Relaxed surfaces of Ti2AlMn3 (P63/mmc)

Miller indices refer to the conventional cell with roughly a = 4.8 Å, c = 7.8 Å. A slab's termination, or an adsorbate's site, needn't be the most stable one. Unless it was free, the lattice is the bulk crystal's, which may come from another functional.

A (0001) slab (8 Al, 24 Mn and 16 Ti atoms), relaxed in PBEsol:
48
Lattice="4.7296 0 0 0 8.192 0 0 0 30.5795" pbc="T T F"
Al 0 0 7.242
Ti 2.365 1.343 8.054
Ti 0 5.488 8.082
Mn 0 1.467 9.295
Mn 1.158 3.412 9.326
Mn 3.572 3.412 9.326
Mn 2.365 5.461 9.33
Mn 1.241 7.458 9.305
Mn 3.488 7.458 9.305
Ti 2.365 1.374 10.797
Ti 0 5.451 10.805
Al 0 0.002 11.287
Al 2.365 4.091 11.338
Ti 2.365 6.824 11.836
Ti 0 2.733 11.853
Mn 1.244 0.717 13.295
Mn 3.486 0.717 13.295
Mn 2.365 2.655 13.311
Mn 1.119 4.815 13.313
Mn 3.611 4.815 13.313
Mn 0 6.754 13.298
Ti 2.365 6.828 14.739
Ti 0 2.728 14.75
Al 0 0 15.282
Al 2.365 4.096 15.298
Ti 2.365 1.368 15.829
Ti 0 5.46 15.84
Mn 0 1.441 17.268
Mn 1.121 3.379 17.285
Mn 3.609 3.379 17.285
Mn 2.365 5.534 17.281
Mn 1.246 7.473 17.267
Mn 3.484 7.473 17.267
Ti 2.365 1.363 18.726
Ti 0 5.464 18.743
Al 0 0.005 19.242
Al 2.365 4.094 19.293
Ti 0 2.722 19.783
Ti 2.365 6.837 19.775
Mn 0 6.827 21.25
Mn 1.207 0.684 21.253
Mn 3.523 0.684 21.253
Mn 2.365 2.629 21.284
Mn 1.123 4.83 21.275
Mn 3.606 4.83 21.275
Ti 0 2.753 22.525
Ti 2.365 6.8 22.497
Al 2.365 4.096 23.337

A (0001) slab (4 Al, 12 Mn and 8 Ti atoms), relaxed in PBEsol with the first 10 atoms held:
24
Lattice="4.7296 0 0 -2.3648 4.096 0 0 0 30.0417" pbc="T T F"
Ti 0 2.731 11.858
Mn 1.243 0.718 13.305
Mn 3.487 0.718 13.305
Mn 2.365 2.661 13.305
Ti 0 2.731 14.752
Al 0 0 15.29
Ti 2.365 1.365 15.828
Mn 0 1.435 17.275
Mn -1.122 3.378 17.275
Mn 1.122 3.378 17.275
Al 0 0 7.232
Ti 2.365 1.365 8.042
Mn 0 1.413 9.321
Mn -1.141 3.39 9.321
Mn 1.141 3.39 9.321
Ti 2.365 1.365 10.813
Al 0 0 11.316
Ti 2.365 1.365 18.722
Al 0 0 19.262
Ti 0 2.731 19.775
Mn 1.218 0.703 21.265
Mn 3.512 0.703 21.265
Mn 2.365 2.69 21.265
Ti 0 2.731 22.452

A (10-10) slab (6 Al, 18 Mn and 12 Ti atoms), relaxed in PBEsol:
36
Lattice="4.7296 0 0 0 7.9397 0 0 0 25.7623" pbc="T T F"
Ti 0 4.536 7.498
Mn 2.365 5.955 7.483
Ti 0 7.373 7.498
Mn 0.98 1.985 8.247
Mn 3.75 1.985 8.247
Al 2.365 0.038 8.73
Al 2.365 3.932 8.73
Mn 1.141 5.955 9.479
Mn 3.589 5.955 9.479
Ti 0 0.499 10.167
Mn 2.365 1.985 10.226
Ti 0 3.471 10.167
Mn 0 5.955 11.444
Ti 2.365 4.51 11.495
Ti 2.365 7.4 11.495
Mn 1.245 1.985 12.184
Mn 3.484 1.985 12.184
Al 0 0 12.881
Al 0 3.97 12.881
Mn 1.245 5.955 13.578
Mn 3.484 5.955 13.578
Ti 2.365 0.54 14.267
Mn 0 1.985 14.319
Ti 2.365 3.43 14.267
Mn 2.365 5.955 15.536
Ti 0 4.469 15.595
Ti 0 7.441 15.595
Mn 1.141 1.985 16.283
Mn 3.589 1.985 16.283
Al 2.365 4.008 17.032
Al 2.365 7.902 17.032
Mn 0.98 5.955 17.516
Mn 3.75 5.955 17.516
Ti 0 0.567 18.265
Mn 2.365 1.985 18.28
Ti 0 3.403 18.265

A (10-11) slab (6 Al, 18 Mn and 12 Ti atoms), relaxed in PBEsol with the first 12 atoms held:
36
Lattice="4.7296 0 0 2.3648 8.934 0 0 0 25.0395" pbc="T T F"
Mn 1.122 3.085 10.99
Mn 3.608 3.085 10.99
Al 2.365 5.178 11.262
Mn 3.608 7.271 11.535
Mn 5.852 7.271 11.535
Ti 2.365 0.876 12.116
Mn 4.73 2.194 12.717
Ti 4.73 5.03 12.722
Al 2.365 8.706 13.083
Ti 2.365 3.448 13.443
Mn 2.365 6.284 13.448
Ti 4.73 7.602 14.049
Al 4.73 7.032 7.414
Mn 3.644 4.813 7.568
Mn 5.815 4.813 7.568
Mn 1.015 0.115 8.072
Mn 3.714 0.115 8.072
Ti 4.73 2.702 8.527
Ti 2.365 6.875 8.983
Mn 2.365 4.098 9.074
Al 2.365 1.67 9.4
Ti 4.73 5.382 9.793
Mn 4.73 8.148 9.769
Ti 4.73 0.544 10.436
Mn 1.21 1.196 14.654
Mn 3.52 1.196 14.654
Al 4.73 3.299 14.849
Mn 3.526 5.42 15.204
Mn 5.934 5.42 15.204
Ti 2.365 7.885 15.705
Mn 2.365 0.423 16.274
Ti 2.365 3.12 16.263
Mn 4.73 4.418 16.934
Al 4.73 6.965 16.927
Ti 4.73 1.617 16.97
Ti 2.365 5.526 17.498

A (11-20) slab (10 Al, 30 Mn and 20 Ti atoms), relaxed in PBEsol:
60
Lattice="7.9397 0 0 0 8.192 0 0 0 26.4031" pbc="T T F"
Mn 1.985 3.761 7.589
Mn 5.955 4.431 7.589
Al 0 0 8.249
Al 3.97 0 8.249
Ti 4.493 2.755 8.544
Ti 7.417 2.755 8.544
Ti 0.523 5.436 8.544
Ti 3.447 5.436 8.544
Mn 1.985 1.385 8.731
Mn 5.955 6.807 8.731
Mn 5.955 0.682 9.611
Mn 1.985 3.359 9.581
Mn 5.955 4.833 9.581
Mn 1.985 7.51 9.611
Ti 0.523 1.354 10.818
Ti 3.447 1.354 10.818
Mn 5.955 2.603 10.824
Mn 1.985 5.589 10.824
Ti 4.493 6.838 10.818
Ti 7.417 6.838 10.818
Al 0 4.096 10.861
Al 3.97 4.096 10.861
Mn 5.955 0.722 11.939
Mn 1.985 7.47 11.939
Mn 1.985 3.398 12.115
Mn 5.955 4.794 12.115
Al 0 0 13.202
Al 3.97 0 13.202
Mn 1.985 1.429 13.202
Ti 4.499 2.724 13.202
Ti 7.41 2.724 13.202
Ti 0.53 5.468 13.202
Ti 3.44 5.468 13.202
Mn 5.955 6.763 13.202
Mn 1.985 3.398 14.288
Mn 5.955 4.794 14.288
Mn 5.955 0.722 14.465
Mn 1.985 7.47 14.465
Al 0 4.096 15.542
Al 3.97 4.096 15.542
Ti 0.523 1.354 15.585
Ti 3.447 1.354 15.585
Mn 5.955 2.603 15.579
Mn 1.985 5.589 15.579
Ti 4.493 6.838 15.585
Ti 7.417 6.838 15.585
Mn 5.955 0.682 16.792
Mn 1.985 3.359 16.822
Mn 5.955 4.833 16.822
Mn 1.985 7.51 16.792
Mn 1.985 1.385 17.672
Mn 5.955 6.807 17.672
Ti 4.493 2.755 17.859
Ti 7.417 2.755 17.859
Ti 0.523 5.436 17.859
Ti 3.447 5.436 17.859
Al 0 0 18.154
Al 3.97 0 18.154
Mn 1.985 3.761 18.814
Mn 5.955 4.431 18.814

A (10-12) slab (8 Al, 24 Mn and 16 Ti atoms), relaxed in PBEsol:
48
Lattice="4.7296 0 0 0 11.4082 0 0 0 25.9248" pbc="T T F"
Ti 0 3.126 7.615
Mn 1.142 0.686 7.89
Mn 3.587 0.686 7.89
Ti 2.365 9.779 8.226
Mn 0 5.768 8.484
Al 0 8.258 8.471
Al 2.365 2.574 8.686
Mn 0 10.685 9.124
Ti 2.365 6.959 9.287
Mn 1.193 4.464 9.61
Mn 3.537 4.464 9.61
Ti 0 1.991 10.065
Ti 2.365 0.283 10.234
Mn 1.224 9.129 10.566
Mn 3.505 9.129 10.566
Ti 0 6.714 10.916
Mn 2.365 2.902 11.181
Al 2.365 5.342 11.539
Al 0 11.02 11.548
Mn 2.365 7.771 11.93
Ti 0 4.011 12.099
Mn 1.22 1.519 12.484
Mn 3.51 1.519 12.484
Ti 2.365 10.452 12.898
Ti 0 8.71 13.027
Mn 1.145 6.235 13.44
Mn 3.585 6.235 13.44
Ti 2.365 3.743 13.825
Mn 0 11.391 13.995
Al 0 2.412 14.386
Al 2.365 8.142 14.377
Mn 0 4.852 14.744
Ti 2.365 1.04 15.009
Mn 1.141 10.033 15.359
Mn 3.589 10.033 15.359
Ti 0 7.471 15.691
Ti 2.365 5.762 15.86
Mn 1.172 3.29 16.314
Mn 3.558 3.29 16.314
Ti 0 0.795 16.638
Mn 2.365 8.477 16.801
Al 0 5.18 17.239
Mn 2.365 1.986 17.441
Al 2.365 10.904 17.454
Ti 0 9.383 17.699
Mn 1.222 7.068 18.035
Mn 3.507 7.068 18.035
Ti 2.365 4.628 18.309

A (11-22) slab (12 Al, 36 Mn and 24 Ti atoms), relaxed in PBEsol:
72
Lattice="8.192 0 0 0 9.2417 0 0 0 26.89" pbc="T T F"
Mn 2.631 0.253 7.708
Ti 6.819 1.713 8.202
Al 4.085 2.229 8.151
Ti 5.426 6.452 8.209
Al 0.027 6.704 8.178
Mn 0.756 9.112 8.416
Mn 7.427 4.366 8.536
Mn 4.74 9.066 8.476
Mn 3.101 4.503 8.571
Ti 1.332 2.563 8.665
Ti 2.708 7.296 8.802
Mn 5.498 3.957 9.259
Mn 6.751 8.512 9.273
Ti 1.345 5.133 10.113
Ti 2.732 0.582 10.158
Mn 7.521 3.285 10.329
Al 8.168 0.95 10.43
Mn 3.343 3.294 10.361
Al 4.116 5.62 10.42
Mn 0.675 7.844 10.419
Mn 4.821 7.951 10.374
Ti 5.445 1.496 10.634
Ti 6.829 6.08 10.628
Mn 1.438 2.658 11.443
Mn 2.664 7.319 11.451
Ti 5.462 3.94 12.122
Ti 6.818 8.548 12.146
Mn 3.384 2.137 12.392
Al 8.183 4.375 12.418
Mn 0.7 6.728 12.366
Al 4.102 9.042 12.436
Mn 7.452 2.04 12.498
Mn 4.818 6.697 12.479
Ti 1.362 0.233 12.722
Ti 2.728 4.852 12.697
Mn 5.518 1.503 13.444
Mn 6.77 6.088 13.446
Ti 1.368 2.739 14.193
Ti 2.734 7.358 14.168
Mn 7.469 0.894 14.411
Mn 4.836 5.552 14.392
Mn 3.396 0.863 14.524
Al 4.105 3.217 14.472
Mn 0.712 5.455 14.498
Al 8.186 7.791 14.454
Ti 5.47 8.285 14.744
Ti 6.826 3.651 14.768
Mn 1.432 0.272 15.439
Mn 2.658 4.934 15.447
Ti 5.459 1.512 16.262
Ti 6.843 6.096 16.256
Al 8.172 1.971 16.47
Mn 0.753 4.297 16.529
Al 4.12 6.641 16.46
Mn 7.467 8.882 16.516
Mn 3.421 8.989 16.471
Mn 4.767 4.306 16.561
Ti 1.364 7.01 16.732
Ti 2.751 2.458 16.777
Mn 6.79 3.635 17.631
Mn 5.537 8.321 17.617
Ti 1.388 0.296 18.088
Ti 2.764 5.029 18.225
Mn 0.995 3.088 18.319
Mn 4.861 3.225 18.354
Mn 7.547 7.767 18.414
Mn 3.339 7.721 18.474
Al 4.069 0.887 18.712
Ti 6.862 1.139 18.681
Al 0.011 5.362 18.739
Ti 5.469 5.878 18.688
Mn 1.465 7.338 19.182

A (10-13) slab (10 Al, 30 Mn and 20 Ti atoms), relaxed in PBEsol with the first 20 atoms held:
60
Lattice="4.7296 0 0 2.3648 14.6299 0 0 0 25.5915" pbc="T T F"
Ti 2.365 10.335 10.766
Mn 3.487 12.87 10.851
Mn 5.973 12.87 10.851
Ti 2.365 0.716 10.974
Mn 4.73 4.437 11.573
Al 2.365 7.749 11.796
Mn 4.73 11.061 12.019
Ti 4.73 0.153 12.618
Mn 1.243 2.629 12.741
Mn 3.487 2.629 12.741
Ti 2.365 5.164 12.826
Al 4.73 13.344 12.907
Ti 4.73 6.894 12.989
Mn 3.608 9.429 13.074
Mn 5.852 9.429 13.074
Ti 2.365 11.905 13.197
Mn 2.365 0.997 13.796
Al 4.73 4.309 14.019
Mn 2.365 7.621 14.242
Ti 4.73 11.342 14.841
Al 2.365 14.547 7.247
Mn 2.365 3.12 7.752
Al 2.365 5.54 8.28
Ti 4.73 7.052 8.309
Mn 3.592 9.384 8.457
Mn 5.867 9.384 8.457
Ti 2.365 12.069 8.513
Ti 4.73 13.923 8.596
Mn 1.165 1.63 8.661
Mn 3.565 1.63 8.661
Ti 4.73 4.093 8.805
Mn 2.365 7.856 9.329
Al 4.73 11.241 9.499
Mn 2.365 14.494 9.797
Ti 2.365 3.591 10.368
Mn 1.139 6.037 10.489
Mn 3.59 6.037 10.489
Ti 4.73 8.654 10.645
Al 4.73 2.147 10.72
Mn 3.494 13.823 14.968
Mn 5.966 13.823 14.968
Ti 4.73 1.712 15.065
Al 2.365 9.934 15.084
Ti 2.365 3.404 15.175
Mn 1.227 6.028 15.329
Mn 3.503 6.028 15.329
Ti 4.73 8.481 15.429
Mn 2.365 12.203 16.112
Al 2.365 0.802 16.336
Mn 4.73 4.209 16.494
Ti 2.365 8.008 17.005
Mn 3.544 10.449 17.107
Mn 5.915 10.449 17.107
Ti 4.73 12.75 17.21
Ti 2.365 14.588 17.245
Mn 1.23 2.675 17.35
Mn 3.5 2.675 17.35
Ti 2.365 5.015 17.508
Al 4.73 6.541 17.53
Mn 4.73 8.987 18.045

A (20-21) slab (12 Al, 36 Mn and 24 Ti atoms), relaxed in PBEsol with the first 26 atoms held:
72
Lattice="4.7296 0 0 2.3648 16.3993 0 0 0 26.1336" pbc="T T F"
Al 2.365 2.821 10.851
Ti 2.365 15.556 11.316
Mn 3.608 8.766 11.644
Mn 5.852 8.766 11.644
Ti 4.73 11.371 11.647
Mn 2.365 0.541 11.745
Al 2.365 6.665 11.843
Mn 2.365 12.79 11.94
Ti 4.73 1.959 12.039
Mn 1.122 4.564 12.042
Mn 3.608 4.564 12.042
Ti 4.73 14.173 12.37
Al 2.365 10.509 12.834
Ti 4.73 6.845 13.299
Mn 1.243 0.055 13.627
Mn 3.487 0.055 13.627
Ti 2.365 2.66 13.63
Mn 2.365 8.229 13.728
Al 2.365 14.353 13.826
Mn 4.73 4.078 13.924
Ti 4.73 9.647 14.022
Mn 3.608 12.252 14.025
Mn 5.852 12.252 14.025
Ti 2.365 5.462 14.353
Al 4.73 1.798 14.817
Ti 4.73 14.533 15.282
Ti 4.73 16.29 7.399
Al 4.73 7.598 7.646
Ti 2.365 12.446 7.752
Mn 4.73 1.402 7.905
Mn 3.373 9.742 7.901
Mn 6.087 9.742 7.901
Mn 4.73 14 7.981
Ti 2.365 2.887 8.156
Mn 1.093 5.406 8.241
Mn 3.636 5.406 8.241
Ti 2.365 15.167 8.494
Al 4.73 11.59 8.777
Ti 2.365 7.784 9.229
Mn 1.163 1.067 9.62
Mn 3.566 1.067 9.62
Ti 4.73 3.604 9.657
Mn 4.73 9.215 9.701
Mn 2.365 5.08 9.92
Al 4.73 15.366 9.923
Ti 2.365 10.685 10.073
Mn 3.491 13.267 10.064
Mn 5.969 13.267 10.064
Ti 4.73 6.501 10.36
Mn 1.24 7.756 15.61
Mn 3.49 7.756 15.61
Ti 2.365 10.342 15.595
Al 4.73 5.652 15.754
Mn 2.365 15.937 15.757
Ti 2.365 1.019 15.992
Mn 1.204 3.559 16.039
Mn 3.525 3.559 16.039
Mn 4.73 11.814 15.973
Ti 2.365 13.241 16.43
Al 4.73 9.451 16.886
Ti 2.365 5.858 17.189
Ti 4.73 1.715 17.548
Mn 3.658 15.62 17.457
Mn 5.801 15.62 17.457
Mn 4.73 7.065 17.652
Mn 2.365 3.263 17.805
Mn 3.373 11.291 17.763
Mn 6.086 11.291 17.763
Ti 2.365 8.601 17.916
Al 4.73 13.433 18.05
Ti 4.73 4.649 18.267
Al 2.365 1.028 18.839

A (11-21) slab (10 Al, 30 Mn and 20 Ti atoms), relaxed in PBEsol with the first 21 atoms held:
60
Lattice="8.192 0 0 4.096 8.2844 0 0 0 25.9741" pbc="T T F"
Ti 2.731 1.939 11.163
Al 8.192 2.455 11.316
Ti 5.461 2.97 11.47
Mn 4.814 0.232 11.825
Mn 0.718 0.197 11.941
Mn 9.627 4.357 11.883
Ti 5.461 5.744 12.296
Al 8.192 6.259 12.449
Ti 10.923 6.775 12.603
Mn 3.378 4.037 12.958
Mn 6.757 8.162 13.016
Mn 7.474 4.002 13.074
Ti 6.827 1.264 13.429
Al 4.096 1.78 13.583
Ti 1.365 2.295 13.736
Mn 5.531 3.682 14.149
Mn 4.814 7.841 14.091
Mn 8.91 7.807 14.207
Ti 9.557 5.069 14.562
Al 4.096 5.584 14.716
Ti 6.827 6.1 14.869
Mn 8.513 1.771 7.682
Mn 9.602 5.587 7.688
Al 8.142 7.594 7.781
Ti 5.395 7.084 7.949
Ti 10.86 8.149 8.215
Mn 3.233 5.455 8.547
Mn 7.516 5.296 8.583
Mn 2.696 1.094 8.773
Al 4.101 3.136 8.787
Ti 6.84 2.705 8.947
Ti 9.558 3.591 9.193
Mn 0.705 0.89 9.485
Mn 5.538 5.063 9.515
Mn 4.804 0.884 9.592
Ti 9.517 6.444 10.03
Al 4.072 6.946 10.239
Ti 6.81 7.445 10.336
Mn 7.483 4.703 10.717
Mn 6.703 0.567 10.762
Mn 3.395 4.646 10.778
Mn 10.794 7.469 15.241
Mn 3.428 3.334 15.334
Mn 7.443 3.368 15.314
Ti 2.713 0.607 15.693
Al 8.164 1.071 15.798
Ti 5.443 1.614 15.998
Mn 9.587 2.944 16.549
Mn 8.832 7.179 16.454
Mn 4.84 7.142 16.553
Ti 5.418 4.443 16.859
Ti 2.707 5.351 17.068
Al 8.153 4.882 17.252
Mn 6.801 6.991 17.333
Mn 7.126 2.553 17.372
Mn 3.346 2.843 17.385
Ti 10.85 8.082 17.774
Ti 1.287 0.988 18.063
Al 4.07 0.619 18.209
Mn 4.341 6.259 18.338

A (21-30) slab (14 Al, 42 Mn and 28 Ti atoms), relaxed in PBEsol:
84
Lattice="7.9397 0 0 0 12.5134 0 0 0 25.0209" pbc="T T F"
Ti 4.54 11.703 7.539
Ti 7.37 11.703 7.539
Mn 5.955 4.833 7.668
Al 0.015 8.922 7.692
Al 3.955 8.922 7.692
Mn 1.985 3.931 7.863
Mn 1.985 10.443 7.932
Mn 5.955 1.258 8.077
Ti 0.474 6.206 8.446
Ti 3.496 6.206 8.446
Mn 5.955 7.631 8.37
Mn 1.985 12.402 8.413
Ti 4.504 3.531 8.914
Ti 7.406 3.531 8.914
Mn 5.955 9.851 8.851
Mn 1.985 8.461 9.138
Mn 1.985 2.276 9.172
Al 3.971 0.897 9.443
Al 7.938 0.897 9.443
Mn 5.955 5.838 9.477
Mn 5.955 11.966 9.733
Mn 1.985 4.507 9.851
Ti 0.509 10.723 9.944
Ti 3.46 10.723 9.944
Ti 4.497 8.049 10.403
Ti 7.413 8.049 10.403
Mn 5.955 1.826 10.504
Mn 1.985 6.792 10.615
Mn 1.985 0.417 10.789
Al 4.012 5.364 10.958
Al 7.898 5.364 10.958
Mn 5.955 10.305 11.139
Mn 5.955 3.903 11.278
Mn 1.985 8.903 11.397
Ti 0.543 2.694 11.474
Ti 3.427 2.694 11.474
Ti 4.511 0 12.024
Ti 7.398 0 12.024
Mn 5.955 6.329 12.075
Mn 1.985 4.922 12.293
Mn 1.985 11.211 12.271
Al 0 9.832 12.51
Al 3.97 9.832 12.51
Mn 5.955 2.229 12.728
Mn 5.955 8.453 12.75
Mn 1.985 0.821 12.946
Ti 0.542 7.15 12.997
Ti 3.428 7.15 12.997
Ti 4.512 4.457 13.547
Ti 7.397 4.457 13.547
Mn 5.955 10.761 13.624
Mn 1.985 3.248 13.743
Mn 1.985 9.359 13.882
Al 0.042 1.786 14.063
Al 3.928 1.786 14.063
Mn 5.955 6.734 14.232
Mn 5.955 0.358 14.406
Mn 1.985 5.325 14.517
Ti 0.527 11.615 14.618
Ti 3.443 11.615 14.618
Ti 4.479 8.94 15.077
Ti 7.43 8.94 15.077
Mn 5.955 2.644 15.17
Mn 1.985 7.698 15.288
Mn 1.985 1.313 15.544
Al 0.001 6.253 15.577
Al 3.968 6.253 15.577
Mn 5.955 4.875 15.849
Mn 5.955 11.203 15.883
Ti 0.534 3.62 16.106
Ti 3.436 3.62 16.106
Mn 1.985 9.813 16.17
Ti 4.444 0.945 16.575
Ti 7.466 0.945 16.575
Mn 5.955 7.262 16.608
Mn 1.985 12.033 16.651
Mn 1.985 5.893 16.944
Mn 5.955 9.221 17.089
Mn 5.955 3.22 17.157
Al 3.985 10.742 17.329
Al 7.925 10.742 17.329
Mn 1.985 2.318 17.353
Ti 0.57 7.961 17.482
Ti 3.4 7.961 17.482

A (20-23) slab (14 Al, 42 Mn and 28 Ti atoms), relaxed in PBEsol with the first 36 atoms held:
84
Lattice="4.7296 0 0 2.3648 20.0786 0 0 0 26.6258" pbc="T T F"
Mn 1.122 5.782 11.177
Mn 3.608 5.782 11.177
Mn 2.365 15.757 11.26
Al 2.365 18.205 11.34
Mn 4.73 0.574 11.42
Mn 1.243 10.55 11.503
Mn 3.487 10.55 11.503
Ti 4.73 3.362 11.939
Al 4.73 12.559 12.15
Ti 4.73 16.944 12.091
Ti 4.73 8.173 12.209
Ti 2.365 1.676 12.361
Mn 3.487 14.568 12.797
Mn 5.973 14.568 12.797
Mn 2.365 4.464 12.88
Al 2.365 6.912 12.96
Mn 2.365 9.36 13.039
Mn 3.608 19.336 13.122
Mn 5.852 19.336 13.122
Ti 2.365 12.148 13.559
Ti 4.73 5.651 13.71
Al 4.73 1.266 13.77
Ti 2.365 16.959 13.829
Ti 4.73 10.462 13.98
Mn 1.243 3.275 14.417
Mn 3.487 3.275 14.417
Mn 4.73 13.25 14.5
Al 4.73 15.698 14.579
Mn 1.122 8.043 14.742
Mn 3.608 8.043 14.742
Mn 4.73 18.146 14.659
Ti 2.365 0.856 15.178
Ti 2.365 14.437 15.33
Ti 2.365 5.666 15.448
Al 2.365 10.052 15.389
Ti 2.365 19.248 15.6
Ti 4.73 2.119 7.569
Ti 4.73 15.488 7.757
Al 2.365 0.631 7.883
Mn 2.365 3.111 8.323
Mn 4.73 18.242 8.274
Mn 3.582 13.061 8.393
Mn 5.878 13.061 8.393
Ti 2.365 5.816 8.814
Al 2.365 15.061 8.861
Ti 2.365 19.512 8.89
Ti 2.365 10.814 9.071
Ti 4.73 4.206 9.23
Mn 3.535 17.068 9.537
Mn 5.924 17.068 9.537
Al 4.73 9.342 9.564
Mn 4.73 6.873 9.709
Mn 4.73 11.847 9.815
Mn 1.152 1.765 9.86
Mn 3.578 1.765 9.86
Ti 4.73 14.68 10.33
Ti 2.365 8.19 10.539
Ti 4.73 19.485 10.524
Al 2.365 3.774 10.589
Ti 2.365 13.029 10.753
Mn 3.585 12.099 16.04
Mn 5.874 12.099 16.04
Mn 4.73 1.918 16.126
Al 4.73 4.357 16.252
Mn 4.73 6.848 16.314
Mn 3.554 16.858 16.366
Mn 5.906 16.858 16.366
Ti 4.73 9.568 16.775
Ti 2.365 3.137 16.954
Ti 4.73 14.452 17.004
Al 4.73 18.859 17.058
Ti 2.365 7.972 17.338
Mn 1.183 0.8 17.537
Mn 3.546 0.8 17.537
Mn 2.365 10.788 17.734
Mn 2.365 15.731 17.672
Mn 1.35 5.651 17.829
Mn 3.38 5.651 17.829
Al 2.365 13.284 17.976
Ti 2.365 18.453 18.177
Ti 4.73 11.91 18.419
Al 4.73 7.515 18.83
Mn 3.648 9.727 19.062
Mn 5.811 9.727 19.062

A (11-23) slab (12 Al, 36 Mn and 24 Ti atoms), relaxed in PBEsol with the first 28 atoms held:
72
Lattice="8.192 0 0 4.096 10.6476 0 0 0 24.9221" pbc="T T F"
Al 8.192 8.881 10.518
Mn 3.378 0.542 10.914
Ti 5.461 9.282 10.877
Mn 7.474 0.461 11.004
Ti 5.461 2.368 11.042
Mn 2.661 5.825 10.959
Al 8.192 2.769 11.4
Ti 2.731 3.17 11.759
Mn 8.91 5.078 11.796
Mn 9.627 10.361 11.841
Mn 4.814 4.997 11.886
Ti 6.827 6.904 11.924
Al 4.096 7.305 12.282
Ti 9.557 7.706 12.64
Mn 6.757 4.249 12.723
Mn 11.57 9.613 12.678
Ti 1.365 0.792 12.805
Mn 7.474 9.533 12.768
Al 4.096 1.194 13.164
Ti 6.827 1.595 13.522
Mn 8.91 3.421 13.65
Mn 4.814 3.502 13.559
Mn 5.531 8.785 13.604
Ti 2.731 5.328 13.687
Al 8.192 5.73 14.045
Ti 5.461 6.131 14.404
Mn 7.474 8.038 14.441
Mn 2.661 2.674 14.486
Ti 1.201 1.911 7.517
Mn 3.125 3.511 7.645
Mn 7.279 3.588 7.675
Ti 5.482 5.567 7.681
Al 8.243 5.839 7.675
Mn 10.864 8.623 7.738
Mn 5.425 2.9 8.32
Mn 8.952 8.144 8.35
Ti 2.723 6.3 8.375
Mn 4.788 8.058 8.42
Ti 6.838 10.122 8.529
Al 4.102 10.417 8.64
Ti 5.494 0.238 9.134
Mn 3.368 2.029 9.14
Mn 6.791 7.41 9.094
Mn 7.51 2.099 9.163
Ti 9.546 3.971 9.311
Al 4.093 4.333 9.671
Ti 6.827 4.765 9.98
Mn 1.415 1.227 10.11
Mn 4.827 6.631 10.06
Mn 8.871 6.564 10.085
Ti 10.917 8.521 10.187
Mn 3.354 7.956 14.508
Ti 9.542 9.847 14.596
Al 4.074 10.244 14.904
Ti 6.846 10.618 15.264
Mn 4.752 1.863 15.388
Mn 8.891 1.898 15.372
Ti 6.78 3.731 15.439
Mn 9.578 7.205 15.459
Al 4.075 4.176 15.929
Ti 9.543 4.525 16.044
Mn 7.437 6.448 16.219
Mn 3.406 6.548 16.16
Ti 5.472 8.293 16.22
Mn 6.815 1.05 16.27
Mn 5.51 5.968 16.839
Mn 4.911 0.385 16.882
Al 8.138 8.747 16.877
Ti 10.904 8.998 16.89
Mn 0.927 0.456 16.953
Ti 2.729 2.075 17.084
Al 8.188 2.694 17.643
